Relaxed structures: C2/c Cu6Sn5(110) on Fm-3m LiH(100)

1 cell of Cu6Sn5(110) on 8 of LiH(100), with [1-10] along [01-3]; the film is strained by +3.6% and −3.8% in the plane and +0.4% along its normal. The learned potential PET-MAD placed the film on the substrate, for up to three pairs of terminations. DFT then relaxed up to 6 Å on each side of the interface, with the rest of the substrate held and the rest of the film rigid, and the same atoms of each slab alone.

The interface (24 Cu, 72 H, 72 Li and 20 Sn atoms), relaxed in r2SCAN+rVV10:
188
Lattice="2.822 5.6441 0 -8.4661 5.6441 0 0 0 43.2" pbc="T T F"
H -1.411 1.412 6.988
H -4.233 4.234 6.988
H -1.411 4.234 6.988
H 1.411 4.234 6.988
H -7.055 7.056 6.988
H -4.233 7.056 6.988
H -1.411 7.056 6.988
H -4.233 9.878 6.988
Li -2.823 2.821 7.051
Li -0.001 2.821 7.051
Li -5.645 5.643 7.051
Li -2.823 5.643 7.051
Li -0.001 5.643 7.051
Li 2.821 5.643 7.051
Li -5.645 8.465 7.051
Li -2.823 8.465 7.051
H 0.001 0.001 8.975
Li -1.413 1.412 8.971
H -2.821 2.823 8.975
H 0.001 2.823 8.975
Li -4.235 4.234 8.971
Li -1.413 4.234 8.971
Li 1.409 4.234 8.971
H -5.643 5.645 8.975
H -2.821 5.645 8.975
H 0.001 5.645 8.975
Li -7.057 7.056 8.971
Li -4.235 7.056 8.971
Li -1.413 7.056 8.971
H -5.643 8.467 8.975
H -2.821 8.467 8.975
Li -4.235 9.878 8.971
Li 0 0 10.953
H -1.411 1.411 10.953
Li -2.822 2.822 10.953
Li 0 2.822 10.953
H -4.233 4.233 10.953
H -1.411 4.233 10.953
H 1.411 4.233 10.953
Li -5.644 5.644 10.953
Li -2.822 5.644 10.953
Li 0 5.644 10.953
H -7.055 7.055 10.953
H -4.233 7.055 10.953
H -1.411 7.055 10.953
Li -5.644 8.466 10.953
Li -2.822 8.466 10.953
H -4.233 9.877 10.953
H 0 0 12.949
Li -1.411 1.411 12.949
H -2.822 2.822 12.949
H 0 2.822 12.949
Li -4.233 4.233 12.949
Li -1.411 4.233 12.949
Li 1.411 4.233 12.949
H -5.644 5.644 12.949
H -2.822 5.644 12.949
H 0 5.644 12.949
Li -7.055 7.055 12.949
Li -4.233 7.055 12.949
Li -1.411 7.055 12.949
H -5.644 8.466 12.949
H -2.822 8.466 12.949
Li -4.233 9.877 12.949
Li 0 0 14.944
H -1.411 1.411 14.944
Li -2.822 2.822 14.944
Li 0 2.822 14.944
H -4.233 4.233 14.944
H -1.411 4.233 14.944
H 1.411 4.233 14.944
Li -5.644 5.644 14.944
Li -2.822 5.644 14.944
Li 0 5.644 14.944
H -7.055 7.055 14.944
H -4.233 7.055 14.944
H -1.411 7.055 14.944
Li -5.644 8.466 14.944
Li -2.822 8.466 14.944
H -4.233 9.877 14.944
H 0 0 16.94
Li -1.411 1.411 16.94
H -2.822 2.822 16.94
H 0 2.822 16.94
Li -4.233 4.233 16.94
Li -1.411 4.233 16.94
Li 1.411 4.233 16.94
H -5.644 5.644 16.94
H -2.822 5.644 16.94
H 0 5.644 16.94
Li -7.055 7.055 16.94
Li -4.233 7.055 16.94
Li -1.411 7.055 16.94
H -5.644 8.466 16.94
H -2.822 8.466 16.94
Li -4.233 9.877 16.94
H -1.425 1.421 18.92
Li -2.845 2.824 18.944
Li -0.006 2.824 18.919
H -4.223 4.235 18.93
H -1.421 4.242 18.932
H 1.405 4.233 18.909
Li -8.464 5.642 18.922
Li -5.63 5.623 18.923
Li -2.821 5.643 18.929
Li -0.015 5.666 18.934
H -4.226 7.044 18.915
H -7.048 7.057 18.906
H -1.413 7.054 18.93
Li -5.637 8.468 18.911
Li -2.796 8.467 18.939
H -4.222 9.874 18.908
H -8.463 5.645 20.825
Li -4.203 7.057 20.829
Li -1.436 1.443 20.905
H -0.024 2.853 20.893
Li 1.396 4.234 20.874
Li -1.427 4.253 20.868
H -0.044 5.638 20.939
H -5.592 5.659 20.926
Li -7.026 7.048 20.863
H -5.608 8.432 20.89
H -2.833 8.444 20.898
Li -4.197 9.827 20.902
H -2.812 2.857 20.98
Li -4.215 4.223 21.032
H -2.832 5.649 21.003
Li -1.47 7.07 21.042
Li 2.799 5.642 22.706
H -7.072 7.032 22.732
H -1.391 1.398 22.795
H 1.458 4.251 22.754
H -4.24 9.889 22.78
Li 0.071 2.711 22.867
Li -5.716 5.597 22.888
Li 0.113 5.679 22.935
Li -5.677 8.581 22.89
H -4.215 4.252 23.006
H -1.477 7.09 22.967
Li -2.829 2.749 23.086
H -1.283 4.188 23.297
Li -2.826 5.645 23.32
Li -2.819 8.581 23.376
H -4.355 7.109 23.489
Cu -0.852 4.121 24.866
Cu -4.965 7.097 24.999
Sn -7.31 5.912 25.348
Sn 1.51 3.34 25.834
Sn -0.33 6.402 25.957
Cu -5.046 4.789 26.061
Cu -0.755 1.993 26.164
Cu -4.37 9.113 26.234
Sn -2.596 4.003 26.74
Cu -2.016 8.267 27.156
Cu 2.222 5.449 27.302
Sn -4.194 6.82 27.512
Cu -2.27 1.666 28.227
Cu -1.705 6.059 28.323
Sn -6.445 4.628 28.413
Cu -5.917 8.916 28.443
Sn 0.356 1.896 28.661
Cu -1.718 3.797 29.383
Sn 0.646 4.971 29.422
Cu -5.718 6.776 29.73
Sn -1.328 8.316 29.832
Sn -3.172 5.746 30.54
Cu -1.541 1.626 30.681
Cu -5.65 4.603 30.96
Sn -5.192 9.077 31.021
Sn -7.654 6.549 31.829
Sn -0.87 3.764 32.03
Cu 1.44 5.151 32.053
Cu -2.837 7.998 32.073
Cu -5.021 6.726 32.234
Sn -0.301 7.201 32.812
Cu -2.524 5.802 33.184
Cu -6.783 8.675 33.265
Sn -4.785 4.368 33.537
Cu -0.083 4.89 34.211
Cu -2.281 3.599 34.301
Cu -6.559 6.461 34.31
Sn -4.156 7.532 34.64
Sn 2.457 5.162 34.79
Sn 0.05 2.517 35.447
Cu 0.43 7.013 35.394
Cu -3.631 9.904 35.467
Sn -1.958 5.785 35.951
Sn -4.02 3.359 36.363

The strained slab of C2/c Cu6Sn5(110) alone (24 Cu and 20 Sn atoms), relaxed in r2SCAN+rVV10:
44
Lattice="2.822 5.6441 0 -8.4661 5.6441 0 0 0 25.6" pbc="T T F"
Sn -7.483 5.788 7.167
Cu -0.71 4.249 7.335
Cu -5.29 7.088 7.367
Sn 1.548 3.352 7.905
Sn -0.391 6.682 7.914
Cu -5.14 4.815 8.222
Cu -0.728 1.98 8.252
Cu -4.374 9.109 8.355
Sn -2.673 4.056 8.873
Cu -2.043 8.313 9.336
Cu 2.239 5.465 9.388
Sn -4.173 6.829 9.674
Cu -2.293 1.688 10.302
Cu -1.688 6.072 10.421
Sn -6.501 4.675 10.522
Cu -5.952 8.93 10.537
Sn 0.315 1.921 10.763
Cu -1.727 3.818 11.5
Sn 0.636 4.997 11.507
Cu -5.756 6.801 11.847
Sn -1.329 8.33 11.963
Sn -3.203 5.762 12.644
Cu -1.571 1.642 12.785
Cu -5.68 4.619 13.063
Sn -5.222 9.093 13.125
Sn -7.684 6.564 13.933
Sn -0.9 3.78 14.134
Cu 1.409 5.167 14.157
Cu -2.867 8.013 14.177
Cu -5.052 6.742 14.338
Sn -0.331 7.217 14.916
Cu -2.554 5.818 15.288
Cu -6.813 8.691 15.369
Sn -4.815 4.384 15.641
Cu -0.113 4.906 16.315
Cu -2.312 3.615 16.404
Cu -6.589 6.476 16.414
Sn -4.186 7.548 16.744
Sn 2.427 5.178 16.894
Cu 0.4 7.029 17.498
Sn 0.019 2.533 17.551
Cu -3.662 9.92 17.57
Sn -1.988 5.801 18.055
Sn -4.051 3.375 18.467

The interface (24 Cu, 72 H, 72 Li and 20 Sn atoms), relaxed in r2SCAN+rVV10:
188
Lattice="2.822 5.6441 0 -8.4661 5.6441 0 0 0 43.2" pbc="T T F"
H -1.411 1.412 7.043
H -4.233 4.234 7.043
H -1.411 4.234 7.043
H 1.411 4.234 7.043
H -7.055 7.056 7.043
H -4.233 7.056 7.043
H -1.411 7.056 7.043
H -4.233 9.878 7.043
Li -2.823 2.821 7.107
Li -0.001 2.821 7.107
Li -5.645 5.643 7.107
Li -2.823 5.643 7.107
Li -0.001 5.643 7.107
Li 2.821 5.643 7.107
Li -5.645 8.465 7.107
Li -2.823 8.465 7.107
H 0.001 0.001 9.03
Li -1.413 1.412 9.027
H -2.821 2.823 9.03
H 0.001 2.823 9.03
Li -4.235 4.234 9.027
Li -1.413 4.234 9.027
Li 1.409 4.234 9.027
H -5.643 5.645 9.03
H -2.821 5.645 9.03
H 0.001 5.645 9.03
Li -7.057 7.056 9.027
Li -4.235 7.056 9.027
Li -1.413 7.056 9.027
H -5.643 8.467 9.03
H -2.821 8.467 9.03
Li -4.235 9.878 9.027
Li 0 0 11.008
H -1.411 1.411 11.008
Li -2.822 2.822 11.008
Li 0 2.822 11.008
H -4.233 4.233 11.008
H -1.411 4.233 11.008
H 1.411 4.233 11.008
Li -5.644 5.644 11.008
Li -2.822 5.644 11.008
Li 0 5.644 11.008
H -7.055 7.055 11.008
H -4.233 7.055 11.008
H -1.411 7.055 11.008
Li -5.644 8.466 11.008
Li -2.822 8.466 11.008
H -4.233 9.877 11.008
H 0 0 13.004
Li -1.411 1.411 13.004
H -2.822 2.822 13.004
H 0 2.822 13.004
Li -4.233 4.233 13.004
Li -1.411 4.233 13.004
Li 1.411 4.233 13.004
H -5.644 5.644 13.004
H -2.822 5.644 13.004
H 0 5.644 13.004
Li -7.055 7.055 13.004
Li -4.233 7.055 13.004
Li -1.411 7.055 13.004
H -5.644 8.466 13.004
H -2.822 8.466 13.004
Li -4.233 9.877 13.004
Li 0 0 14.999
H -1.411 1.411 14.999
Li -2.822 2.822 14.999
Li 0 2.822 14.999
H -4.233 4.233 14.999
H -1.411 4.233 14.999
H 1.411 4.233 14.999
Li -5.644 5.644 14.999
Li -2.822 5.644 14.999
Li 0 5.644 14.999
H -7.055 7.055 14.999
H -4.233 7.055 14.999
H -1.411 7.055 14.999
Li -5.644 8.466 14.999
Li -2.822 8.466 14.999
H -4.233 9.877 14.999
H 0 0 16.995
Li -1.411 1.411 16.995
H -2.822 2.822 16.995
H 0 2.822 16.995
Li -4.233 4.233 16.995
Li -1.411 4.233 16.995
Li 1.411 4.233 16.995
H -5.644 5.644 16.995
H -2.822 5.644 16.995
H 0 5.644 16.995
Li -7.055 7.055 16.995
Li -4.233 7.055 16.995
Li -1.411 7.055 16.995
H -5.644 8.466 16.995
H -2.822 8.466 16.995
Li -4.233 9.877 16.995
H -1.423 1.421 18.977
Li -2.819 2.813 18.985
Li -0.019 2.842 18.979
H -4.229 4.237 18.987
H -1.429 4.244 18.991
H 1.412 4.236 18.975
Li -5.647 5.646 18.96
Li -2.798 5.646 18.975
Li 2.812 5.649 18.978
Li -0.019 5.656 19
H -4.221 7.047 18.994
H -7.043 7.058 18.971
H -1.423 7.056 18.994
Li -5.643 8.475 18.971
Li -2.811 8.455 18.975
H -4.219 9.875 18.982
H -0.009 2.843 20.931
Li -4.216 4.207 20.873
Li 1.387 4.253 20.944
H -8.46 5.647 20.919
Li -7.095 7.101 20.91
Li -4.187 7.061 20.921
Li -1.439 1.448 20.972
H -2.859 2.847 21.012
Li -1.438 4.227 21.043
H -5.579 5.629 20.973
H -0.021 5.656 20.972
H -5.593 8.453 20.97
H -2.808 8.476 21.009
Li -4.212 9.848 20.959
H -2.879 5.629 21.109
Li -1.424 7.085 21.09
Li -0.056 0.064 22.848
Li -5.766 5.723 22.79
H -7.071 7.083 22.767
H -1.384 1.409 22.889
H 1.442 4.248 22.875
Li -5.707 8.545 22.916
H -4.206 9.97 22.936
Li 0.017 2.825 23.001
H -1.379 4.195 22.982
Li 0.04 5.62 22.955
H -1.409 7.048 23.028
Li -2.729 2.714 23.249
Li -2.662 5.579 23.262
H -4.271 7.022 23.274
Li -2.789 8.449 23.456
H -4.109 4.109 23.836
Cu -4.64 6.862 24.848
Sn -6.798 5.456 25.328
Cu -4.335 4.304 25.468
Sn 0.267 5.873 25.872
Sn -6.441 8.635 25.862
Cu -0.178 1.626 26.098
Cu -3.755 8.687 26.186
Sn -1.894 3.599 26.57
Cu -1.402 7.926 27.029
Sn -3.607 6.317 27.223
Cu -5.725 10.737 27.231
Cu -1.706 1.313 28.113
Cu -1.136 5.678 28.177
Sn -5.729 4.216 28.266
Cu -5.264 8.549 28.357
Sn -7.493 7.16 28.565
Cu -1.115 3.424 29.291
Sn 1.239 4.602 29.333
Cu -5.051 6.38 29.572
Sn -0.727 7.932 29.704
Sn -2.55 5.363 30.426
Cu -0.918 1.242 30.567
Cu -5.027 4.219 30.846
Sn -4.569 8.693 30.907
Sn -6.999 6.157 31.661
Sn -0.259 3.38 31.877
Cu 2.091 4.79 31.963
Cu -2.219 7.62 31.98
Cu -4.387 6.345 32.137
Sn 0.327 6.863 32.703
Cu -1.889 5.436 33.095
Cu -6.213 8.287 33.132
Sn -4.147 3.991 33.419
Cu 0.514 4.56 33.962
Cu -1.648 3.226 34.203
Cu -5.95 6.079 34.19
Sn -3.556 7.182 34.55
Sn -5.359 10.37 34.74
Sn 0.669 2.097 35.335
Cu 1.036 6.665 35.333
Cu -5.778 3.9 35.38
Sn -1.379 5.407 35.895
Sn -3.412 2.984 36.264
Cu 1.052 4.418 36.347

The strained slab of C2/c Cu6Sn5(110) alone (24 Cu and 20 Sn atoms), relaxed in r2SCAN+rVV10:
44
Lattice="2.822 5.6441 0 -8.4661 5.6441 0 0 0 25.6" pbc="T T F"
Sn -6.922 5.445 7.094
Cu -4.791 6.806 7.365
Sn 0.315 5.805 7.943
Sn -6.509 8.709 7.925
Cu -0.178 1.606 8.232
Cu -4.53 4.479 8.168
Cu -3.856 8.805 8.326
Sn -1.939 3.659 8.741
Cu -1.388 7.984 9.297
Cu -5.589 10.733 9.37
Sn -3.555 6.501 9.613
Cu -1.73 1.357 10.216
Cu -1.102 5.701 10.343
Sn -5.882 4.325 10.467
Cu -5.334 8.552 10.514
Sn -7.556 7.21 10.726
Cu -1.112 3.459 11.468
Sn 1.248 4.651 11.453
Cu -5.122 6.435 11.804
Sn -0.71 7.963 11.913
Sn -2.586 5.392 12.599
Cu -0.955 1.271 12.739
Cu -5.064 4.248 13.018
Sn -4.605 8.722 13.079
Sn -7.035 6.186 13.833
Sn -0.295 3.408 14.05
Cu 2.054 4.819 14.135
Cu -2.255 7.649 14.153
Cu -4.423 6.374 14.309
Sn 0.29 6.892 14.876
Cu -1.925 5.464 15.268
Cu -6.249 8.316 15.304
Sn -4.183 4.02 15.592
Cu 0.478 4.589 16.135
Cu -1.684 3.255 16.375
Cu -5.986 6.108 16.362
Sn -3.592 7.211 16.722
Sn -5.395 10.399 16.912
Sn 0.633 2.126 17.507
Cu 1 6.694 17.505
Cu -5.814 3.929 17.552
Sn -1.415 5.436 18.067
Sn -3.448 3.013 18.436
Cu 1.016 4.447 18.519

The interface (24 Cu, 72 H, 72 Li and 20 Sn atoms), relaxed in r2SCAN+rVV10:
188
Lattice="2.822 5.6441 0 -8.4661 5.6441 0 0 0 43.2" pbc="T T F"
H -1.411 1.412 6.987
H -4.233 4.234 6.987
H -1.411 4.234 6.987
H 1.411 4.234 6.987
H -7.055 7.056 6.987
H -4.233 7.056 6.987
H -1.411 7.056 6.987
H -4.233 9.878 6.987
Li -2.823 2.821 7.05
Li -0.001 2.821 7.05
Li -5.645 5.643 7.05
Li -2.823 5.643 7.05
Li -0.001 5.643 7.05
Li 2.821 5.643 7.05
Li -5.645 8.465 7.05
Li -2.823 8.465 7.05
H 0.001 0.001 8.974
Li -1.413 1.412 8.97
H -2.821 2.823 8.974
H 0.001 2.823 8.974
Li -4.235 4.234 8.97
Li -1.413 4.234 8.97
Li 1.409 4.234 8.97
H -5.643 5.645 8.974
H -2.821 5.645 8.974
H 0.001 5.645 8.974
Li -7.057 7.056 8.97
Li -4.235 7.056 8.97
Li -1.413 7.056 8.97
H -5.643 8.467 8.974
H -2.821 8.467 8.974
Li -4.235 9.878 8.97
Li 0 0 10.952
H -1.411 1.411 10.952
Li -2.822 2.822 10.952
Li 0 2.822 10.952
H -4.233 4.233 10.952
H -1.411 4.233 10.952
H 1.411 4.233 10.952
Li -5.644 5.644 10.952
Li -2.822 5.644 10.952
Li 0 5.644 10.952
H -7.055 7.055 10.952
H -4.233 7.055 10.952
H -1.411 7.055 10.952
Li -5.644 8.466 10.952
Li -2.822 8.466 10.952
H -4.233 9.877 10.952
H 0 0 12.948
Li -1.411 1.411 12.948
H -2.822 2.822 12.948
H 0 2.822 12.948
Li -4.233 4.233 12.948
Li -1.411 4.233 12.948
Li 1.411 4.233 12.948
H -5.644 5.644 12.948
H -2.822 5.644 12.948
H 0 5.644 12.948
Li -7.055 7.055 12.948
Li -4.233 7.055 12.948
Li -1.411 7.055 12.948
H -5.644 8.466 12.948
H -2.822 8.466 12.948
Li -4.233 9.877 12.948
Li 0 0 14.943
H -1.411 1.411 14.943
Li -2.822 2.822 14.943
Li 0 2.822 14.943
H -4.233 4.233 14.943
H -1.411 4.233 14.943
H 1.411 4.233 14.943
Li -5.644 5.644 14.943
Li -2.822 5.644 14.943
Li 0 5.644 14.943
H -7.055 7.055 14.943
H -4.233 7.055 14.943
H -1.411 7.055 14.943
Li -5.644 8.466 14.943
Li -2.822 8.466 14.943
H -4.233 9.877 14.943
H 0 0 16.939
Li -1.411 1.411 16.939
H -2.822 2.822 16.939
H 0 2.822 16.939
Li -4.233 4.233 16.939
Li -1.411 4.233 16.939
Li 1.411 4.233 16.939
H -5.644 5.644 16.939
H -2.822 5.644 16.939
H 0 5.644 16.939
Li -7.055 7.055 16.939
Li -4.233 7.055 16.939
Li -1.411 7.055 16.939
H -5.644 8.466 16.939
H -2.822 8.466 16.939
Li -4.233 9.877 16.939
H -1.391 1.406 18.931
Li -2.812 2.825 18.919
Li 0.004 2.806 18.915
H -4.239 4.239 18.918
H -1.392 4.232 18.913
H 1.425 4.234 18.916
Li -2.825 5.647 18.916
Li -8.443 5.657 18.923
Li -5.657 5.653 18.942
Li 0.007 5.655 18.904
H -7.055 7.061 18.945
H -4.243 7.067 18.928
H -1.402 7.056 18.912
Li -5.632 8.462 18.918
Li -2.833 8.482 18.925
H -4.244 9.887 18.943
Li 1.432 4.229 20.774
H -2.817 5.652 20.848
Li -1.374 1.407 20.943
H -2.803 2.82 20.866
H 0.052 2.849 20.945
Li -4.249 4.236 20.88
Li -1.366 4.222 20.881
H 0.065 5.62 20.91
H -5.663 5.663 20.941
Li -4.24 7.081 20.916
Li -1.412 7.074 20.859
H -2.829 8.481 20.901
H 2.798 5.623 21.011
Li -7.048 7.094 21.002
H -5.669 8.505 20.985
Li -4.257 9.891 20.992
Li -2.839 5.638 22.733
Li -2.81 2.86 22.801
H -4.216 4.243 22.819
H -1.37 4.253 22.757
H -1.398 7.042 22.763
H -1.413 1.438 22.907
Li -5.606 5.631 22.936
Li -0.013 5.724 22.852
H -4.186 7.043 22.854
Li -2.774 8.456 22.92
H -7.048 7.124 22.989
H -4.242 9.878 22.986
Li -0.079 2.816 23.102
Li -8.398 5.715 23.137
Li -5.535 8.387 23.121
H 1.379 4.362 23.909
Sn -1.407 5.652 25.287
Cu 1.135 4.592 25.517
Sn -3.402 3.181 25.669
Sn -5.355 6.508 26.02
Cu -2.989 7.68 26.13
Sn -5.009 9.508 26.728
Sn -1.156 1.328 26.775
Cu 1.224 2.528 27.097
Cu -3.083 5.418 27.234
Cu -5.307 4.178 27.256
Sn -0.327 4.592 27.831
Cu -6.948 5.985 28.197
Cu -2.646 3.219 28.281
Sn -2.141 7.486 28.621
Cu -0.25 2.238 29.171
Cu 0.365 6.642 29.355
Cu -3.9 9.499 29.434
Sn -4.4 5.201 29.477
Sn -6.085 8.091 29.608
Cu 0.364 4.37 30.444
Sn 2.721 5.559 30.412
Cu -3.718 7.365 30.773
Sn -2.085 3.248 30.914
Sn -1.157 6.328 31.561
Cu 0.441 2.207 31.715
Cu -3.587 5.181 32.04
Sn -5.953 4.009 32.055
Sn -5.612 7.097 32.782
Sn 1.228 4.321 33.034
Cu -3.632 2.943 33.138
Cu -7.798 5.738 33.051
Cu -3.002 7.292 33.245
Sn -1.145 2.185 33.88
Cu -0.464 6.355 34.217
Cu -4.715 9.198 34.197
Sn -2.66 4.956 34.709
Cu 1.878 5.545 35.188
Cu -0.171 4.194 35.317
Cu -4.595 7.022 35.31
Sn -2.124 7.988 35.627
Sn -6.874 5.664 35.728
Cu -0.044 1.94 36.206
Cu -4.615 4.752 36.253
Sn -6.278 8.867 36.429

The strained slab of C2/c Cu6Sn5(110) alone (24 Cu and 20 Sn atoms), relaxed in r2SCAN+rVV10:
44
Lattice="2.822 5.6441 0 -8.4661 5.6441 0 0 0 25.6" pbc="T T F"
Sn -1.211 5.569 7.12
Sn -3.288 3.217 7.55
Cu 1.213 4.743 8.066
Sn -5.24 6.55 8.104
Cu -2.797 7.65 8.075
Sn -4.883 9.529 8.777
Sn -1.113 1.488 8.85
Cu -2.959 5.433 9.167
Cu -7.158 8.204 9.208
Cu -5.183 4.159 9.257
Sn -0.471 4.67 9.971
Cu -2.716 3.239 10.292
Cu -6.847 6.006 10.263
Sn -2.139 7.494 10.653
Cu -0.21 2.284 11.242
Cu 0.398 6.698 11.43
Sn -4.336 5.243 11.472
Cu -3.837 9.528 11.477
Sn -6.035 8.129 11.667
Sn 2.772 5.59 12.446
Cu 0.41 4.407 12.507
Cu -3.684 7.393 12.817
Sn -2.05 3.275 12.958
Sn -1.122 6.356 13.605
Cu 0.475 2.235 13.759
Sn -5.918 4.036 14.099
Cu -3.552 5.208 14.085
Sn -5.577 7.124 14.826
Sn 1.262 4.348 15.078
Cu -7.764 5.765 15.095
Cu -3.597 2.97 15.182
Cu -2.968 7.32 15.289
Sn -1.111 2.212 15.924
Cu -4.681 9.226 16.241
Cu -0.429 6.382 16.261
Sn -2.626 4.984 16.753
Cu 1.913 5.572 17.232
Cu -0.137 4.222 17.362
Cu -4.56 7.05 17.354
Sn -2.089 8.016 17.671
Sn -6.84 5.691 17.773
Cu -0.009 1.968 18.25
Cu -4.58 4.78 18.297
Sn -6.244 8.894 18.474
